Relaxed structures from a DFT study of C on Al's site next to interstitial O in Al2O3 (R-3c)

They can include metastable forms, forms that only their symmetry keeps from distorting, and reference structures, such as a clean host or a free molecule. Many lattices were held, and may come from another functional. Learned potentials proposed many of the starting structures, and made any amorphous part.

A supercell with the defect (31 Al, 1 C and 49 O atoms, charge -3), relaxed in r2SCAN:
81
Lattice="4.7596 8.2438 0 9.5191 0 0 4.7596 -2.7479 -8.6642" pbc="T T T"
Al 16.651 4.08 -8.547
Al 9.544 -0.023 -8.436
Al 14.302 -0.004 -8.384
Al 11.927 4.116 -8.409
O 5.728 -1.391 -7.559
O 7.886 -0.113 -7.586
O 12.627 -0.098 -7.584
O 10.258 1.476 -7.573
O 14.978 1.469 -7.551
O 12.804 2.729 -7.588
O 12.654 5.602 -7.591
O 17.397 5.607 -7.568
O 10.44 -1.324 -7.527
O 8.071 2.73 -7.532
O 14.989 3.949 -7.513
O 10.319 4.001 -7.499
Al 7.138 1.374 -6.758
Al 14.308 5.474 -6.759
Al 11.899 1.367 -6.732
Al 9.517 5.496 -6.721
Al 11.899 -1.383 -6.319
Al 14.265 2.743 -6.259
Al 7.144 -1.368 -6.238
Al 9.509 2.771 -6.236
O 4.004 -1.479 -5.455
O 8.849 -1.539 -5.507
O 6.299 0.164 -5.536
O 8.599 1.391 -5.453
O 13.303 1.378 -5.45
O 11.172 0.113 -5.436
O 11.153 2.644 -5.398
O 6.408 2.678 -5.421
O 13.546 4.202 -5.432
O 8.807 4.264 -5.413
O 10.986 5.52 -5.391
O 15.751 5.499 -5.413
Al 4.681 -0.002 -4.569
Al 9.558 -0.019 -4.636
Al 7.166 4.171 -4.574
Al 11.922 4.137 -4.529
Al 11.855 1.389 -4.081
Al 6.973 1.465 -4.147
Al 14.247 5.492 -4.074
Al 9.562 5.56 -4.048
O 7.894 -0.227 -3.876
O 5.271 1.358 -3.394
O 3.189 0.015 -3.262
O 10.195 1.263 -3.275
O 7.907 2.955 -3.308
O 12.686 5.265 -3.287
O 7.862 5.411 -3.256
O 10.098 7.073 -3.298
O 12.569 2.831 -3.245
O 5.689 4.12 -3.246
O 10.424 4.153 -3.232
O 15.003 6.974 -3.235
C 8.037 0.081 -2.649
Al 9.559 2.746 -2.375
Al 4.678 2.763 -2.416
Al 7.155 6.871 -2.419
O 7.237 0.978 -2.337
Al 4.846 -0.087 -1.915
Al 7.139 4.123 -1.942
Al 11.904 4.3 -1.94
Al 9.598 -0.148 -1.67
O 4.043 1.477 -1.094
O 6.207 2.784 -1.065
O 11.025 2.781 -1.083
O 4.036 3.998 -1.069
O 8.778 4 -1.081
O 6.416 5.599 -1.071
O 8.579 6.832 -1.083
O 1.726 -0.122 -1.037
O 8.96 1.504 -0.92
O 11.134 5.527 -0.942
O 13.484 6.817 -0.827
O 6.176 -0.136 -0.74
Al 7.156 1.332 -0.336
Al 2.415 1.406 -0.239
Al 4.787 5.434 -0.175
Al 9.523 5.481 -0.223

A supercell with the defect (31 Al, 1 C and 49 O atoms, charge -3), relaxed in HSE06:
81
Lattice="4.7596 8.2438 0 9.5191 0 0 4.7596 -2.7479 -8.6642" pbc="T T T"
Al 16.651 4.079 -8.547
Al 9.545 -0.024 -8.436
Al 14.301 -0.005 -8.383
Al 11.927 4.116 -8.408
O 5.728 -1.391 -7.558
O 7.886 -0.114 -7.586
O 12.626 -0.099 -7.583
O 10.259 1.476 -7.574
O 14.978 1.468 -7.551
O 12.804 2.728 -7.589
O 12.653 5.602 -7.591
O 17.397 5.607 -7.568
O 10.439 -1.325 -7.526
O 8.071 2.729 -7.532
O 14.988 3.949 -7.513
O 10.319 4.002 -7.499
Al 7.139 1.374 -6.76
Al 14.306 5.474 -6.76
Al 11.899 1.367 -6.733
Al 9.517 5.496 -6.722
Al 11.899 -1.384 -6.318
Al 14.265 2.744 -6.259
Al 7.144 -1.368 -6.236
Al 9.509 2.771 -6.235
O 4.004 -1.48 -5.455
O 8.848 -1.539 -5.506
O 6.302 0.164 -5.534
O 8.6 1.391 -5.454
O 13.303 1.378 -5.451
O 11.172 0.113 -5.437
O 11.153 2.643 -5.398
O 6.408 2.679 -5.422
O 13.546 4.202 -5.433
O 8.807 4.264 -5.413
O 10.985 5.521 -5.39
O 15.75 5.499 -5.412
Al 4.678 -0.002 -4.569
Al 9.56 -0.017 -4.639
Al 7.166 4.172 -4.574
Al 11.923 4.136 -4.53
Al 11.853 1.389 -4.08
Al 6.97 1.467 -4.15
Al 14.247 5.491 -4.072
Al 9.561 5.559 -4.047
O 7.902 -0.225 -3.872
O 5.271 1.358 -3.393
O 3.187 0.016 -3.263
O 10.195 1.264 -3.275
O 7.906 2.957 -3.308
O 12.686 5.26 -3.287
O 7.862 5.411 -3.256
O 10.093 7.074 -3.299
O 12.568 2.83 -3.245
O 5.689 4.12 -3.245
O 10.424 4.153 -3.232
O 15.003 6.973 -3.235
C 8.042 0.089 -2.652
Al 9.559 2.746 -2.376
Al 4.677 2.762 -2.417
Al 7.156 6.871 -2.422
O 7.241 0.976 -2.341
Al 4.848 -0.087 -1.914
Al 7.139 4.123 -1.942
Al 11.903 4.299 -1.939
Al 9.598 -0.15 -1.666
O 4.043 1.476 -1.094
O 6.208 2.782 -1.065
O 11.024 2.78 -1.082
O 4.037 3.996 -1.069
O 8.778 4 -1.082
O 6.417 5.6 -1.072
O 8.58 6.832 -1.082
O 1.726 -0.122 -1.036
O 8.959 1.504 -0.918
O 11.134 5.526 -0.941
O 13.483 6.814 -0.828
O 6.18 -0.135 -0.741
Al 7.155 1.332 -0.334
Al 2.415 1.407 -0.239
Al 4.788 5.434 -0.176
Al 9.523 5.48 -0.224

A supercell with the defect (31 Al, 1 C and 49 O atoms, charge -3), relaxed in PBEsol:
81
Lattice="4.7596 8.2438 0 9.5191 0 0 4.7596 -2.7479 -8.6642" pbc="T T T"
Al 16.651 4.083 -8.544
Al 9.543 -0.022 -8.434
Al 14.304 -0.002 -8.382
Al 11.928 4.117 -8.408
O 5.73 -1.391 -7.561
O 7.886 -0.111 -7.584
O 12.627 -0.1 -7.585
O 10.255 1.477 -7.568
O 14.976 1.473 -7.552
O 12.804 2.729 -7.588
O 12.654 5.606 -7.592
O 17.394 5.606 -7.568
O 10.443 -1.318 -7.524
O 8.072 2.734 -7.531
O 14.993 3.946 -7.512
O 10.32 3.998 -7.5
Al 7.135 1.377 -6.763
Al 14.312 5.475 -6.768
Al 11.897 1.367 -6.733
Al 9.519 5.494 -6.727
Al 11.899 -1.383 -6.313
Al 14.264 2.742 -6.256
Al 7.147 -1.366 -6.234
Al 9.508 2.767 -6.231
O 4.006 -1.484 -5.454
O 8.854 -1.539 -5.51
O 6.294 0.166 -5.543
O 11.176 0.114 -5.431
O 8.593 1.386 -5.441
O 13.302 1.377 -5.449
O 11.154 2.641 -5.395
O 6.41 2.68 -5.426
O 13.546 4.205 -5.433
O 8.809 4.263 -5.411
O 10.985 5.519 -5.394
O 15.75 5.5 -5.413
Al 4.682 -0.005 -4.572
Al 9.557 -0.023 -4.631
Al 7.165 4.17 -4.576
Al 11.921 4.138 -4.531
Al 6.975 1.461 -4.151
Al 11.857 1.388 -4.078
Al 14.246 5.491 -4.075
Al 9.563 5.559 -4.046
O 7.878 -0.252 -3.877
O 5.268 1.362 -3.399
O 3.198 0.015 -3.258
O 10.194 1.254 -3.269
O 7.906 2.948 -3.306
O 12.681 5.274 -3.285
O 7.864 5.406 -3.256
O 10.111 7.073 -3.297
O 12.566 2.835 -3.24
O 5.691 4.121 -3.247
O 10.422 4.148 -3.234
O 15.005 6.974 -3.238
C 8.034 0.071 -2.65
Al 9.556 2.742 -2.375
Al 4.681 2.767 -2.416
Al 7.157 6.869 -2.42
O 7.228 0.969 -2.33
Al 4.846 -0.08 -1.921
Al 7.14 4.123 -1.94
Al 11.904 4.298 -1.94
Al 9.603 -0.141 -1.678
O 4.044 1.48 -1.096
O 6.206 2.786 -1.065
O 11.025 2.785 -1.082
O 4.037 3.998 -1.067
O 8.779 3.999 -1.08
O 6.416 5.602 -1.073
O 8.58 6.832 -1.084
O 1.733 -0.121 -1.04
O 8.962 1.505 -0.921
O 11.137 5.533 -0.947
O 13.479 6.822 -0.833
O 6.164 -0.132 -0.729
Al 7.156 1.334 -0.332
Al 2.415 1.408 -0.241
Al 4.787 5.439 -0.177
Al 9.524 5.483 -0.227

A supercell with the defect (31 Al, 1 C and 49 O atoms, charge -3), relaxed in RPBE:
81
Lattice="4.7596 8.2438 0 9.5191 0 0 4.7596 -2.7479 -8.6642" pbc="T T T"
Al 16.65 4.083 -8.546
Al 9.544 -0.021 -8.434
Al 14.304 -0.002 -8.382
Al 11.928 4.118 -8.409
O 5.727 -1.392 -7.56
O 7.888 -0.107 -7.584
O 12.629 -0.097 -7.584
O 10.255 1.474 -7.566
O 14.979 1.47 -7.555
O 12.8 2.729 -7.587
O 12.658 5.602 -7.593
O 17.397 5.601 -7.568
O 10.441 -1.317 -7.524
O 8.067 2.734 -7.531
O 14.996 3.949 -7.51
O 10.32 4.003 -7.502
Al 7.134 1.377 -6.763
Al 14.313 5.474 -6.768
Al 11.897 1.368 -6.732
Al 9.519 5.494 -6.725
Al 11.9 -1.383 -6.312
Al 14.264 2.742 -6.255
Al 7.148 -1.366 -6.234
Al 9.507 2.766 -6.23
O 4.005 -1.48 -5.451
O 8.855 -1.538 -5.514
O 6.29 0.164 -5.545
O 13.304 1.377 -5.45
O 11.173 0.11 -5.429
O 8.595 1.384 -5.436
O 11.151 2.646 -5.394
O 6.41 2.684 -5.426
O 13.543 4.201 -5.429
O 8.808 4.26 -5.411
O 10.99 5.521 -5.392
O 15.755 5.5 -5.412
Al 4.684 -0.005 -4.57
Al 9.555 -0.026 -4.627
Al 7.167 4.171 -4.576
Al 11.92 4.14 -4.528
Al 6.976 1.46 -4.152
Al 11.856 1.388 -4.077
Al 14.244 5.491 -4.074
Al 9.565 5.561 -4.043
O 7.868 -0.275 -3.877
O 5.267 1.368 -3.402
O 3.196 0.014 -3.258
O 10.195 1.256 -3.266
O 7.91 2.947 -3.308
O 12.678 5.287 -3.28
O 7.867 5.41 -3.256
O 10.124 7.07 -3.292
O 12.567 2.834 -3.239
O 5.687 4.121 -3.246
O 10.418 4.149 -3.232
O 15.007 6.97 -3.237
C 8.034 0.062 -2.652
Al 9.556 2.743 -2.374
Al 4.681 2.768 -2.415
Al 7.157 6.869 -2.419
O 7.227 0.965 -2.334
Al 4.848 -0.081 -1.921
Al 7.14 4.123 -1.941
Al 11.903 4.302 -1.94
Al 9.601 -0.141 -1.68
O 4.043 1.476 -1.097
O 6.211 2.788 -1.063
O 11.03 2.786 -1.082
O 4.033 4.002 -1.066
O 8.776 4.002 -1.08
O 6.414 5.599 -1.073
O 8.582 6.832 -1.085
O 1.73 -0.117 -1.041
O 11.132 5.538 -0.956
O 8.961 1.501 -0.92
O 13.475 6.817 -0.843
O 6.163 -0.132 -0.729
Al 7.156 1.333 -0.329
Al 2.415 1.409 -0.241
Al 4.786 5.44 -0.178
Al 9.524 5.484 -0.228
